Relaxed structures: amorphous SiO2/HfO2 with an oxide layer of 75% Ho and 25% Sc

Each slab has the added oxide between SiO2 below and HfO2 above. Learned potentials melted, quenched and relaxed it. DFT then relaxed only its middle, for up to 12 steps.

A slab (Hf24Ho6O108Sc2Si24), relaxed in r2SCAN:
164
Lattice="10.5 0 0 0 10.5 0 0 0 29" pbc="T T F"
O 6.974 1.133 5.182
O 1.548 0.157 5.406
O 4.211 0.313 5.363
O 9.504 0.503 5.372
O 8.792 3.213 5.372
Si 8.408 1.641 5.771
O 10.424 8.464 5.9
Si 5.689 0.572 6.033
O 9.564 5.928 6.02
Si 2.854 0.858 6.078
Si 0.152 10.073 6.066
O 3.076 2.492 6.153
Si 8.686 4.574 6.317
O 7.142 5.053 6.299
O 6.045 9.573 6.527
Si 9.586 7.378 6.797
O 4.683 4.481 6.916
O 8.088 7.968 6.896
O 5.433 1.809 7.069
Si 4.251 2.934 7.215
O 8.391 1.663 7.405
Si 5.97 5.375 7.362
O 5.741 6.997 7.442
Si 6.633 8.383 7.44
O 2.651 0.529 7.689
O 0.504 2.255 7.744
O 0.215 10.229 7.701
O 9.149 4.119 7.811
Si 9.465 2.589 8.207
Si 1.196 0.878 8.322
O 10.138 7.206 8.331
O 3.826 2.789 8.755
O 6.43 4.784 8.798
O 6.766 9.087 8.882
O 3.218 5.61 9.436
O 9.254 2.227 9.72
O 0.994 0.731 9.946
Si 3.594 4.064 9.874
Si 10.414 7.623 9.854
O 1.549 7.726 10.014
O 9.304 8.837 10.092
Si 7.696 9.125 10.201
Si 6.531 4.187 10.324
Si 2.88 6.856 10.512
O 7.505 0.175 10.582
O 4.286 7.733 10.607
O 6.991 2.668 10.724
Si 8.189 1.593 10.755
O 2.313 3.666 10.758
O 4.962 4.186 10.781
O 9.915 6.49 10.875
O 7.7 5.051 11.048
O 6.953 8.101 11.214
Si 0.425 0.752 11.487
O 10.241 4.068 11.601
Si 9.182 5.323 11.676
Si 5.433 7.83 11.769
O 9.335 1.26 11.912
Si 1.258 3.595 11.963
O 2.621 6.292 11.988
O 1.267 1.96 12.192
O 0.587 9.804 12.181
O 5.526 6.537 12.756
O 5.112 9.075 12.785
O 8.939 5.672 13.235
O 1.657 4.122 13.441
O 6.68 1.007 13.785
O 4.044 1.786 13.766
Ho 3.468 5.844 13.837
Si 0.27 9.636 13.834
O 0.339 0.733 14.216
Sc 7.153 6.299 14.191
O 9.219 9.261 14.175
Ho 8.732 1.183 14.347
Si 5.259 8.761 14.374
Si 5.279 1.161 14.531
Ho 2.075 2.01 14.478
O 1.328 8.71 14.554
O 4.109 7.717 14.836
O 6.715 8.229 14.845
O 5.962 4.913 14.963
Ho 10.197 5.054 15.05
O 8.618 3.308 15.157
O 4.84 10.136 15.193
O 1.882 6.024 15.422
O 8.516 6.31 15.777
O 5.572 2.01 15.916
O 2.209 0.533 16.033
Hf 6.875 3.545 16.075
Ho 2.744 8.912 16.114
Sc 8.363 8.862 16.096
O 1.679 3.311 16.201
O 8.925 0.317 16.274
Hf 2.025 4.986 17.094
O 10.433 5.206 17.313
O 9.655 8.036 17.542
O 3.963 4.724 17.585
O 6.965 4.822 17.668
O 3.758 7.452 17.738
O 7.157 9.991 17.74
Hf 1.75 1.237 17.817
O 6.932 7.368 17.847
O 7.242 2.257 17.859
O 10.396 2.293 17.912
Hf 8.723 6.19 17.924
Ho 5.302 0.855 18.029
O 3.548 2.173 17.995
Hf 8.88 0.82 18.24
Hf 5.3 6.129 18.227
O 3.059 10.052 18.185
O 0.346 10.34 18.435
O 1.816 4.576 19.162
Hf 0.047 3.537 19.45
Hf 3.64 3.497 19.437
O 8.837 4.684 19.406
Hf 3.594 8.605 19.414
Hf 10.361 8.671 19.399
Hf 7.011 8.771 19.386
Hf 7.096 3.515 19.471
O 5.292 9.813 19.569
O 5.358 4.707 19.696
O 8.706 9.908 19.736
O 8.774 7.304 19.828
O 1.703 7.807 19.801
O 1.75 2.137 19.894
O 5.376 2.171 19.859
O 8.771 2.17 19.937
O 5.27 7.316 19.893
O 3.52 3.311 21.549
O 0.026 8.559 21.545
O 3.523 8.558 21.544
O 7.031 8.558 21.546
O 0.027 3.311 21.552
O 7.031 3.309 21.552
O 0.024 0.782 21.746
O 3.522 0.782 21.744
O 7.028 0.781 21.741
O 0.023 6.03 21.744
O 3.526 6.031 21.744
O 7.024 6.029 21.74
Hf 1.773 1.898 22.035
Hf 5.274 1.895 22.028
Hf 8.776 1.899 22.033
Hf 1.773 7.145 22.026
Hf 5.276 7.145 22.029
Hf 8.775 7.147 22.027
Hf 0.023 4.56 23.137
Hf 3.523 4.559 23.136
Hf 7.024 4.561 23.135
Hf 0.024 9.807 23.132
Hf 3.523 9.806 23.131
Hf 7.026 9.81 23.131
O 1.776 3.263 23.511
O 5.271 3.264 23.499
O 8.779 3.265 23.51
O 1.777 8.51 23.501
O 5.275 8.513 23.499
O 8.777 8.513 23.502
O 1.773 0.453 23.561
O 5.275 0.454 23.553
O 8.774 0.456 23.56
O 1.773 5.707 23.558
O 5.276 5.707 23.561
O 8.77 5.708 23.558

A slab (Hf24Ho6O108Sc2Si24), relaxed in r2SCAN:
164
Lattice="10.5 0 0 0 10.5 0 0 0 29" pbc="T T F"
O 3.003 5.303 5.127
O 2.218 7.992 5.161
O 0.328 6.162 5.36
O 0.389 10.054 5.397
O 3.007 0.001 5.69
O 3.948 2.685 5.681
Si 1.937 6.441 5.665
O 8.006 0.011 5.818
O 5.602 4.932 5.907
O 9.13 8.247 5.886
Si 1.809 9.397 5.923
Si 4.059 4.326 5.973
O 8.254 5.712 6.125
Si 9.542 6.713 6.238
Si 9.46 9.825 6.181
Si 3.913 1.186 6.4
O 5.473 0.71 6.556
Si 6.841 5.403 6.905
Si 6.946 0.243 7.062
O 2.064 6.485 7.291
O 3.537 4.511 7.454
O 1.465 8.93 7.486
O 6.519 6.773 7.728
O 9.767 10.467 7.671
O 3.166 1.264 7.845
O 10.076 6.903 7.765
O 6.835 9.361 7.932
O 7.665 1.368 8.013
O 7.048 4.171 7.96
Si 1.074 7.456 8.126
Si 9.141 1.09 8.687
Si 6.793 7.977 8.787
O 10.055 2.446 8.923
Si 3.455 4.139 9.014
O 1.846 4.129 9.33
Si 3.168 1.058 9.45
O 8.276 7.514 9.408
Si 6.441 4.415 9.488
O 4.835 4.892 9.485
O 9.797 4.934 9.608
Si 0.287 3.675 9.744
O 1.259 7.441 9.714
O 3.84 2.624 9.855
O 4.194 0.024 9.974
O 5.781 8.084 9.978
O 8.721 0.473 10.111
O 1.702 1.081 10.17
Si 8.801 6.161 10.176
O 6.375 2.989 10.269
O 7.389 5.361 10.379
O 10.354 9.216 11.038
Si 0.509 7.759 11.139
Si 5.036 2.77 11.157
O 0.471 3.1 11.297
O 9.771 6.732 11.345
Ho 5.455 9.565 11.393
Si 9.215 10.25 11.471
Si 1.121 1.561 11.646
O 5.306 1.429 12.038
O 4.487 3.961 12.009
O 10.156 0.94 12.166
O 7.882 9.683 12.209
O 1.573 7.714 12.31
O 4.047 8.596 12.507
O 2.207 1.473 12.775
Sc 9.208 2.955 12.954
O 8.928 4.789 13.075
Si 2.817 8.036 13.329
O 7.534 2.015 13.358
Si 6.043 1.56 13.588
Ho 3.889 4.571 13.937
O 6.685 7.376 13.948
O 5.893 10.486 14.034
O 3.009 6.591 14.109
Hf 7.41 9.138 14.214
O 5.073 2.441 14.502
O 9.381 9.576 14.489
O 10.23 3.191 14.623
O 2.461 9.053 14.567
Ho 3.071 0.797 14.72
Sc 9.695 5.235 14.787
O 10.46 7.131 14.791
O 2.776 3.15 15.096
Si 9.711 8.372 15.524
O 5.099 5.135 15.617
Hf 6.501 6.581 15.814
O 8.101 5.22 16.02
Ho 1.929 7.233 16.001
O 8.16 8.072 15.971
O 1.406 0.997 16.099
Hf 1.043 2.963 16.063
O 1.018 5.093 16.204
O 5.575 8.405 16.356
O 4.213 0.962 16.741
Ho 4.624 3.22 16.759
O 0.199 8.583 16.791
O 6.7 3.165 17.622
Hf 4.867 9.754 17.555
O 10.122 3.36 17.744
O 2.949 8.955 17.684
O 2.444 3.263 17.763
O 6.606 6.131 17.899
O 2.603 6.329 17.935
Ho 1.118 10.216 17.86
Hf 8.094 4.71 18.026
O 6.7 0.281 18.153
O 9.511 0.534 18.154
O 9.848 5.976 18.182
Hf 1.134 4.929 18.362
Si 8.16 10.356 18.768
O 4.662 3.344 19.126
O 8.263 8.774 19.126
O 4.901 8.662 19.288
Hf 6.314 2.195 19.397
Hf 2.901 7.629 19.409
Hf 9.954 2.286 19.499
Hf 9.894 7.436 19.55
O 1.02 8.634 19.466
Hf 2.921 2.403 19.607
O 8.191 3.357 19.626
Hf 6.248 7.196 19.559
O 1.269 1.011 19.723
O 1.092 3.536 19.91
O 4.542 1.002 19.952
O 1.152 6.212 20.025
O 8.094 6.223 20.017
O 4.574 6.255 20.025
O 8.1 0.852 20.079
O 2.87 7.378 21.639
O 6.374 7.382 21.638
O 9.877 7.379 21.636
O 2.87 2.131 21.655
O 6.367 2.131 21.652
O 9.868 2.133 21.652
O 2.873 4.849 21.838
O 6.372 4.852 21.831
O 9.872 4.851 21.836
O 2.872 10.103 21.843
O 6.37 10.105 21.846
O 9.873 10.105 21.84
Hf 1.122 0.719 22.134
Hf 4.621 0.72 22.139
Hf 8.122 0.72 22.136
Hf 1.123 5.966 22.119
Hf 4.622 5.968 22.117
Hf 8.122 5.969 22.117
Hf 2.872 3.384 23.237
Hf 6.371 3.387 23.232
Hf 9.87 3.385 23.234
Hf 2.871 8.627 23.227
Hf 6.372 8.629 23.228
Hf 9.874 8.628 23.224
O 1.117 2.086 23.609
O 4.623 2.089 23.612
O 8.12 2.091 23.608
O 1.122 7.33 23.594
O 4.625 7.335 23.59
O 8.124 7.336 23.59
O 1.122 4.529 23.652
O 4.623 4.533 23.652
O 8.119 4.535 23.651
O 1.122 9.772 23.656
O 4.618 9.776 23.661
O 8.125 9.777 23.657

A slab (Hf24Ho6O108Sc2Si24), relaxed in r2SCAN:
164
Lattice="10.5 0 0 0 10.5 0 0 0 29" pbc="T T F"
O 5.545 3.432 5.316
O 0.218 3.483 5.312
O 0.972 0.906 5.448
O 7.656 1.917 5.385
O 2.867 2.865 5.35
O 0.403 8.743 5.505
O 8.999 10.304 5.505
O 10.279 6.094 5.622
O 8.203 4.44 5.721
Si 1.363 2.436 5.839
Si 7.058 3.302 5.933
O 2.228 7.192 6.035
Si 0.024 10.211 6.027
Si 9.795 4.607 6.072
Si 7.805 0.562 6.25
Si 4.264 2.882 6.196
Si 0.621 7.326 6.245
O 6.435 10.212 6.246
O 4.045 9.175 6.495
O 4.459 1.349 6.725
Si 3.308 7.849 7.044
Si 5.028 10.358 7.028
O 4.31 6.599 7.333
O 1.403 2.57 7.46
O 6.815 3.069 7.504
O 4.238 3.925 7.453
O 10.083 4.404 7.684
O 0.079 10.281 7.664
O 8.265 0.832 7.795
O 0.199 7.421 7.83
O 2.075 5.135 7.865
Si 3.682 5.298 8.087
Si 1.043 3.939 8.26
O 2.537 8.238 8.432
O 5.268 10.115 8.607
Si 9.358 0.05 8.716
Si 7.209 3.412 9.043
O 6.864 5.01 9.094
Si 1.171 7.674 9.134
O 6.432 7.792 9.129
O 8.525 9.314 9.3
O 8.71 3.322 9.634
O 4.118 5.523 9.627
O 0.798 3.769 9.836
Si 7.091 6.44 9.813
Si 5.591 9.052 9.773
O 6.44 2.265 9.93
O 8.649 6.809 9.899
O 9.883 0.877 9.997
O 0.26 8.563 10.125
O 1.619 6.517 10.233
Si 9.164 8.278 10.393
O 4.393 8.178 10.486
Si 9.873 3.816 10.652
Si 4.588 6.577 10.784
O 6.13 10.115 10.886
Si 6.435 1.199 11.164
O 6.146 6.301 11.162
Si 9.555 1.128 11.563
O 9.531 5.065 11.556
O 10.042 2.659 11.841
Si 1.946 6.366 11.813
O 7.925 1.063 11.886
O 8.686 8.526 11.876
O 3.609 6.215 12.024
O 5.303 1.786 12.147
O 10.318 0.179 12.597
O 1.559 5.03 12.641
O 1.532 7.68 12.675
Si 4.562 2.019 13.579
O 2.964 2.306 13.569
Ho 10.043 4.618 13.581
Ho 8.532 9.507 13.719
Ho 3.308 4.72 13.975
O 5.152 3.466 14.192
Ho 0.977 1.039 14.286
Si 1.562 7.611 14.319
O 4.962 0.757 14.483
O 0.186 2.91 14.74
O 0.291 6.601 14.688
O 9.177 0.657 14.833
O 8.312 3.987 14.795
O 2.917 6.885 14.835
O 5.885 6.141 14.932
O 1.368 9.135 14.921
O 8.318 7.907 15.193
Hf 6.48 4.328 15.58
Hf 9.008 2.279 15.899
O 2.526 4.502 15.909
O 6.851 2.288 16.078
Sc 9.681 6.868 16.331
Hf 6.675 7.389 16.297
Hf 5.6 0.68 16.355
O 6.848 9.664 16.389
O 0.556 0.84 16.656
O 3.5 0.299 16.918
O 7.988 5.672 16.861
Sc 3.5 6.461 16.858
Hf 1.792 9.726 16.972
O 5.217 4.968 17.12
O 4.918 7.909 17.23
O 9.976 3.35 17.415
Hf 1.507 4.151 17.513
O 10.093 8.518 17.462
O 2.194 7.841 17.565
O 8.595 1.113 17.749
O 0.228 5.745 17.704
Hf 8.361 9.579 18.072
O 5.356 1.466 18.157
O 7.316 7.79 18.232
O 2.921 5.18 18.434
O 1.816 2.455 18.597
Hf 0.043 1.354 18.747
Hf 8.849 4.724 18.681
Hf 3.47 1.143 18.919
O 6.968 4.002 18.934
O 1.641 10.4 18.862
Hf 4.987 4.691 19.091
Ho 0.666 7.583 19.146
Hf 5.57 8.425 19.189
O 6.899 10.033 19.347
Ho 7.098 1.754 19.492
O 9.614 10.123 19.594
O 9.292 2.87 19.705
O 4.209 2.957 19.727
O 9.381 6.38 19.691
O 4.741 6.598 19.677
O 4.213 9.896 19.667
O 0.372 1.246 21.315
O 5.621 1.245 21.313
O 0.374 4.747 21.316
O 5.624 4.747 21.316
O 0.373 8.245 21.315
O 5.623 8.245 21.316
O 3.094 1.244 21.51
O 8.345 1.243 21.509
O 3.094 4.742 21.51
O 8.345 4.743 21.511
O 3.095 8.241 21.511
O 8.344 8.243 21.511
Hf 4.208 2.992 21.798
Hf 9.46 2.992 21.799
Hf 4.209 6.492 21.8
Hf 9.459 6.494 21.799
Hf 4.208 9.993 21.798
Hf 9.458 9.993 21.797
Hf 1.622 1.241 22.899
Hf 6.872 1.241 22.899
Hf 1.623 4.741 22.901
Hf 6.873 4.741 22.9
Hf 1.623 8.24 22.9
Hf 6.873 8.241 22.899
O 0.326 2.995 23.273
O 2.769 2.991 23.324
O 5.577 2.995 23.271
O 8.019 2.991 23.323
O 0.326 6.497 23.275
O 2.767 6.489 23.323
O 5.576 6.495 23.274
O 8.017 6.491 23.323
O 0.327 9.995 23.272
O 2.768 9.991 23.321
O 5.576 9.996 23.271
O 8.018 9.991 23.321

A slab (Hf24Ho6O108Sc2Si24), relaxed in r2SCAN:
164
Lattice="10.5 0 0 0 10.5 0 0 0 29" pbc="T T F"
O 1.528 5.65 5.319
O 10.086 7.745 5.419
O 2.357 2.89 5.521
O 7.409 8.107 5.507
O 4.692 8.739 5.46
O 2.846 0.21 5.568
O 0.362 1.265 5.594
O 3.949 4.829 5.944
O 2.122 8.178 5.939
Si 0.961 7.053 6.001
O 8.904 10.155 5.988
Si 1.901 1.433 6.082
Si 2.369 4.428 6.074
Si 8.849 8.543 6.14
O 8.444 2.309 6.22
O 6.804 4.389 6.233
Si 3.306 9.261 6.166
Si 5.981 8.136 6.27
Si 9.491 1.085 6.44
Si 5.364 5.053 6.714
O 5.612 6.641 6.754
Si 8.04 3.655 7.043
O 9.398 4.539 7.295
O 1.598 4.3 7.53
O 0.579 6.617 7.518
O 6.166 9.104 7.578
O 1.927 1.31 7.715
O 8.875 8.168 7.714
O 3.611 9.394 7.766
O 9.86 1.13 8.027
Si 0.256 5.11 8.033
O 5.057 4.369 8.145
O 7.438 3.297 8.52
Si 4.966 9.235 8.657
Si 0.757 1.27 8.832
Si 6.196 4.104 9.245
Si 8.798 7.909 9.31
O 4.833 7.774 9.459
O 0.54 4.924 9.581
O 7.263 8.154 9.632
O 1.158 10.407 9.568
O 6.565 5.6 9.716
O 5.075 10.337 9.844
O 9.115 6.404 9.879
O 0.484 2.298 10.069
Si 6.153 7.096 10.116
O 9.62 8.812 10.358
O 5.564 3.294 10.457
O 2.05 8.282 10.576
Si 10.181 5.562 10.769
Si 1.63 9.806 10.959
Si 4.598 0.015 11.4
O 2.982 0.046 11.505
O 9.63 4.21 11.535
Si 0.305 2.952 11.554
O 0.648 6.414 11.719
O 6.326 7.175 11.717
Si 2.099 7.199 11.767
O 3.211 6.077 11.87
O 5.199 1.354 12.018
Si 5.422 2.947 12.015
Si 9.506 9.055 11.984
O 1.644 3.641 12.055
O 0.412 9.962 12.083
O 7.906 9.499 12.177
O 5.22 9.332 12.394
Si 6.681 8.502 12.6
O 10.219 2.048 12.769
O 6.685 3.442 12.881
O 4.311 3.727 12.899
O 9.643 7.953 13.137
O 2.269 8.108 13.122
Hf 2.641 4.779 13.373
Ho 8.629 3.321 13.748
O 6.67 7.855 14.066
Ho 4.208 8.104 14.261
Sc 0.667 8.011 14.473
O 9.112 5.23 14.561
O 4.051 5.812 14.609
O 1.421 5.97 14.588
O 2.893 0.24 14.652
Ho 0.928 1.265 14.672
O 4.828 2.051 14.817
Hf 5.496 3.924 14.772
O 1.985 3.404 14.963
O 10.451 9.868 15.157
Si 4.304 0.645 15.306
O 5.264 9.826 15.339
O 7.265 2.986 15.439
Hf 7.994 6.753 15.397
O 9.887 2.735 15.537
Sc 0.311 4.638 15.57
O 6.481 5.489 15.583
O 9.951 7.385 15.97
O 2.8 8.255 15.953
O 7.654 8.462 16.487
Ho 3 6.179 16.603
O 4.546 4.141 16.678
Hf 9.524 9.222 16.826
O 4.095 0.89 16.944
O 1.475 1.148 16.97
Ho 2.891 2.807 17.027
Hf 8.434 2.442 17.088
O 8.304 0.464 17.204
O 1.374 4.836 17.266
O 7.979 5.938 17.449
Ho 6.329 9.848 17.364
Hf 2.794 9.743 17.458
O 4.827 6.633 17.582
Hf 6.185 4.961 17.678
O 0.8 9.455 17.727
O 6.971 3.213 18.128
O 9.978 2.835 18.415
O 4.519 9.371 18.405
O 2.553 7.891 18.75
O 9.573 8.109 18.754
Hf 0.742 1.284 18.923
O 2.08 2.812 19.048
O 6.629 8.345 19.117
Hf 0.938 4.487 19.209
Hf 8.101 6.894 19.224
Hf 4.698 7.567 19.29
O 2.242 10.408 19.534
O 6.201 5.769 19.593
Hf 0.853 8.657 19.587
O 2.548 5.451 19.714
O 9.714 5.532 19.71
O 9.98 10.472 19.745
O 0.913 1.629 21.309
O 4.414 1.627 21.311
O 7.917 1.63 21.31
O 0.916 6.877 21.309
O 4.415 6.878 21.306
O 7.915 6.88 21.308
O 0.919 4.351 21.505
O 4.417 4.351 21.506
O 7.917 4.353 21.504
O 0.921 9.602 21.507
O 4.417 9.601 21.506
O 7.917 9.603 21.505
Hf 2.67 0.216 21.796
Hf 6.167 0.217 21.795
Hf 9.669 0.216 21.793
Hf 2.668 5.466 21.793
Hf 6.167 5.466 21.792
Hf 9.668 5.466 21.791
Hf 0.918 2.879 22.894
Hf 4.417 2.881 22.895
Hf 7.918 2.881 22.894
Hf 0.918 8.13 22.893
Hf 4.417 8.128 22.893
Hf 7.916 8.13 22.893
O 2.665 1.588 23.265
O 6.167 1.588 23.265
O 9.668 1.584 23.266
O 2.668 4.029 23.323
O 6.168 4.028 23.32
O 9.668 4.026 23.316
O 2.669 6.837 23.263
O 6.166 6.837 23.263
O 9.666 6.834 23.263
O 2.668 9.278 23.325
O 6.167 9.277 23.321
O 9.668 9.274 23.316

A slab (Hf24Ho6O108Sc2Si24), relaxed in r2SCAN:
164
Lattice="10.5 0 0 0 10.5 0 0 0 29" pbc="T T F"
O 2.196 9.582 5.223
O 3.457 1.497 5.362
O 4.907 9.695 5.382
O 2.229 6.995 5.508
O 3.56 4.339 5.605
O 10.252 8.343 5.739
Si 3.481 10.419 5.793
Si 1.383 8.343 5.942
O 7.583 8.795 5.993
Si 3.714 2.834 6.292
Si 2.72 5.62 6.272
O 10.402 2.577 6.503
Si 6.082 9.27 6.458
O 9.355 0.16 6.578
O 1.267 4.969 6.593
Si 9.071 9.065 6.649
O 5.261 2.635 6.812
O 6.335 0.138 7.273
Si 0.986 3.529 7.267
O 5.471 8.047 7.322
Si 9.438 1.567 7.359
O 2.467 2.821 7.389
O 3.37 10.364 7.434
O 7.912 2.169 7.512
O 3.667 6.087 7.518
O 1.453 8.596 7.548
Si 6.341 1.71 7.629
O 9.073 8.654 8.238
Si 4.519 7.212 8.331
Si 2.511 9.425 8.452
O 0.241 3.894 8.64
O 10.253 1.353 8.753
O 9.43 6.233 8.979
O 3.45 8.221 9.042
O 5.81 1.799 9.163
O 5.183 6.24 9.438
Si 8.903 7.693 9.54
O 1.87 10.438 9.458
Si 10.417 5.107 9.677
Si 0.884 1.146 9.879
O 7.306 7.512 9.948
O 1.711 2.41 10.334
O 1.242 5.78 10.3
Si 5.691 2.218 10.718
O 9.425 4.315 10.702
Si 6.257 6.51 10.653
O 9.479 8.47 10.818
O 7.216 2.703 11.075
O 4.499 3.225 11.108
O 0.363 0.443 11.314
Ho 2.794 6.826 11.326
O 7.056 5.276 11.36
Si 8.095 4.008 11.527
O 2.224 8.786 11.472
O 5.357 0.816 11.59
O 5.24 7.134 11.756
Sc 2.708 2.858 11.913
Si 1.503 10.01 12.136
Ho 9.03 9.946 12.33
O 2.713 0.635 12.405
Si 4.341 0.56 12.835
O 1.515 4.137 12.772
O 8.73 3.618 12.978
O 1.84 6.693 13.266
O 0.538 9.549 13.38
Si 0.918 5.378 13.583
O 4.229 1.947 13.709
O 9.952 6.115 13.699
Ho 6.046 7.805 13.69
O 7.888 8.867 13.671
O 4.657 9.73 13.652
O 8.628 0.996 14.031
O 6.677 2.782 13.974
Si 8.289 2.578 14.182
Sc 0.605 7.872 14.641
Si 5.267 2.726 14.734
O 6.722 5.905 14.786
O 4.376 6.934 14.8
O 4.665 4.215 14.925
O 0.986 5.085 15.21
Si 5.184 5.679 15.42
O 8.922 3.245 15.517
Ho 8.742 5.514 15.476
Ho 8.021 9.726 15.693
Ho 3.975 9.217 15.763
O 9.465 7.905 15.872
O 2.103 8.16 15.891
O 6.117 8.689 15.894
O 5.542 1.849 16.037
O 2.307 2.86 16.073
Si 1.704 4.297 16.419
O 5.266 5.775 17.03
O 2.726 5.276 17.215
O 3.651 0.3 17.333
O 7.9 1 17.402
O 0.443 3.89 17.476
O 7.894 6.311 17.518
O 0.675 1.248 17.73
O 0.498 6.386 17.702
O 7.707 3.612 17.768
O 4.168 8.25 17.776
O 7.795 8.883 17.774
Hf 2.615 1.984 17.9
Hf 6.133 2.327 17.914
Hf 9.454 2.371 17.909
Hf 2.174 7.497 17.908
Hf 6.133 7.522 17.865
O 0.611 8.913 17.89
O 4.292 3.157 17.954
Hf 9.467 7.623 18.114
O 5.859 0.764 19.131
Hf 4.114 4.858 19.064
Hf 4.12 9.932 19.181
Hf 7.706 10.265 19.241
Hf 0.7 4.995 19.263
Hf 7.652 4.997 19.26
Hf 0.673 10.331 19.279
O 5.904 6.119 19.369
O 9.376 0.936 19.451
O 2.339 3.539 19.548
O 2.498 6.137 19.492
O 2.521 0.774 19.564
O 9.519 3.559 19.612
O 9.398 6.128 19.581
O 2.422 8.768 19.62
O 5.962 8.792 19.591
O 6.016 3.578 19.679
O 9.385 8.898 19.729
O 0.682 4.693 21.329
O 4.181 4.691 21.331
O 7.683 4.693 21.33
O 0.681 9.941 21.311
O 4.178 9.94 21.311
O 7.68 9.94 21.313
O 0.683 2.17 21.52
O 4.186 2.167 21.52
O 7.685 2.169 21.521
O 0.682 7.414 21.512
O 4.183 7.415 21.514
O 7.682 7.414 21.513
Hf 2.435 3.284 21.816
Hf 5.934 3.283 21.817
Hf 9.433 3.285 21.816
Hf 2.433 8.532 21.796
Hf 5.933 8.531 21.796
Hf 9.433 8.53 21.796
Hf 0.684 0.695 22.899
Hf 4.184 0.693 22.899
Hf 7.684 0.695 22.9
Hf 0.682 5.951 22.909
Hf 4.182 5.952 22.91
Hf 7.682 5.951 22.91
O 2.434 1.845 23.335
O 5.936 1.844 23.338
O 9.434 1.843 23.338
O 2.431 4.659 23.285
O 5.932 4.66 23.284
O 9.431 4.659 23.285
O 2.431 7.101 23.329
O 5.932 7.101 23.331
O 9.432 7.1 23.331
O 2.434 9.906 23.264
O 5.931 9.906 23.263
O 9.436 9.904 23.264

A slab (Hf24Ho6O108Sc2Si24), relaxed in r2SCAN:
164
Lattice="10.5 0 0 0 10.5 0 0 0 29" pbc="T T F"
O 2.8 1.732 5.195
O 3.78 4.45 5.288
O 2.109 9.531 5.428
O 5.702 6.305 5.543
O 2.849 6.98 5.62
Si 4.111 5.93 5.939
Si 3.501 2.99 5.977
O 8.087 7.658 6.013
Si 2.239 0.499 6.126
O 0.204 7.961 6.326
Si 1.842 8.138 6.269
O 8.111 5.045 6.416
Si 7.133 6.383 6.415
O 4.866 2.257 6.467
O 9.102 10.183 6.531
O 0.777 1.049 6.553
O 8.94 2.442 6.84
Si 9.228 8.556 6.783
Si 9.775 1.052 7.14
O 2.535 3.349 7.242
O 3.264 0.193 7.407
Si 8.142 3.76 7.441
O 4.159 5.885 7.563
O 6.579 3.515 7.719
O 2.259 8.384 7.838
Si 5.511 2.351 7.942
O 6.653 6.576 7.958
O 4.837 8.443 7.972
Si 3.508 9.333 8.301
Si 5.133 6.892 8.406
O 8.918 8.432 8.373
O 6.283 1.079 8.587
O 9.939 0.973 8.76
Si 2.794 3.078 8.811
O 4.367 2.756 9.011
O 8.663 4.085 8.952
O 1.722 2.025 9.326
O 4.009 10.114 9.659
Si 9.188 7.759 9.808
Si 5.525 0.233 9.866
Si 0.29 1.621 9.938
O 2.629 4.318 9.882
O 5.08 6.578 9.962
O 0.314 7.567 10.019
O 8.469 6.34 10.199
O 6.506 9.509 10.197
Si 9.137 4.464 10.44
O 9.941 2.798 10.69
O 0.543 0.425 10.981
O 0.02 5.16 11.015
O 8.863 8.853 10.961
Si 0.679 6.606 11.229
O 5.446 1.137 11.257
Si 2.885 4.809 11.378
O 7.976 4.138 11.512
Ho 6.511 5.92 11.459
O 2.276 6.367 11.463
Si 7.369 9.094 11.516
O 4.422 4.817 11.963
O 6.798 7.847 12.287
O 7.433 10.482 12.429
Si 1.208 0.59 12.451
O 2.619 1.313 12.523
Ho 8.741 2.229 12.582
O 2.094 4.205 12.681
Si 5.96 0.755 12.751
O 0.291 7.168 12.781
O 1.379 9.539 12.987
O 0.155 1.447 13.339
O 6.644 1.928 13.675
Si 4.634 4.945 13.652
O 6.215 5.2 13.696
Sc 1.864 5.951 13.789
Si 0.589 8.445 13.814
O 5.116 10.367 13.807
Ho 2.35 2.514 14.245
O 8.8 3.523 14.177
O 3.753 6.207 14.173
O 4.297 3.621 14.499
O 9.812 9.011 14.604
O 1.613 7.817 14.915
Ho 6.771 3.725 15.292
O 0.983 5.136 15.282
Sc 6.383 0.416 15.417
O 2.398 0.594 15.387
Ho 3.473 9.267 15.382
Hf 9.842 3.965 15.755
O 0.824 2.555 15.941
O 8.312 5.385 15.91
Si 9.428 9.176 16.168
O 8.135 10.131 16.199
O 5.723 1.974 16.438
O 5.16 9.875 16.472
O 8.446 2.644 16.669
O 9.562 7.771 16.969
Hf 1.441 1.086 17.145
Ho 1.53 6.328 17.1
O 3.41 7.618 17.185
O 10.348 10.095 17.242
O 6.391 4.885 17.55
O 3.244 5.062 17.645
O 6.575 7.509 17.564
O 2.93 10.132 17.604
O 10.141 5.019 17.677
Hf 8.204 6.215 17.692
Hf 4.7 0.897 17.884
Hf 8.581 1.081 17.942
O 2.895 2.166 17.986
Hf 4.862 6.383 17.964
O 6.706 0.278 18.286
O 0.004 1.953 18.445
O 1.29 7.603 18.899
Hf 3.241 3.75 19.141
Hf 3.004 8.834 19.117
Hf 6.642 8.916 19.138
O 5.016 2.503 19.204
Hf 6.586 3.682 19.206
Hf 10.008 3.714 19.212
Hf 10.172 8.817 19.203
O 8.178 2.493 19.341
O 8.411 7.743 19.292
O 4.831 7.721 19.422
O 8.296 5.03 19.54
O 1.38 4.488 19.642
O 4.692 10.189 19.607
O 8.669 10.235 19.601
O 4.88 5.039 19.657
O 1.329 10.073 19.68
O 3.115 3.766 21.288
O 6.615 3.765 21.29
O 10.114 3.767 21.291
O 3.115 9.014 21.288
O 6.614 9.015 21.289
O 10.114 9.016 21.288
O 3.115 1.042 21.484
O 6.615 1.042 21.486
O 10.115 1.043 21.485
O 3.115 6.293 21.486
O 6.616 6.292 21.485
O 10.116 6.294 21.482
Hf 1.364 5.18 21.773
Hf 4.865 5.18 21.773
Hf 8.366 5.179 21.773
Hf 1.364 10.43 21.77
Hf 4.865 10.429 21.773
Hf 8.364 10.431 21.773
Hf 3.115 2.515 22.871
Hf 6.615 2.517 22.873
Hf 10.115 2.516 22.873
Hf 3.115 7.766 22.873
Hf 6.617 7.764 22.872
Hf 10.116 7.765 22.871
O 1.368 3.81 23.245
O 4.861 3.81 23.246
O 8.362 3.812 23.247
O 1.363 9.06 23.244
O 4.864 9.06 23.246
O 8.364 9.06 23.245
O 1.364 1.369 23.296
O 4.865 1.369 23.297
O 8.366 1.371 23.298
O 1.364 6.619 23.298
O 4.866 6.62 23.297
O 8.368 6.619 23.298
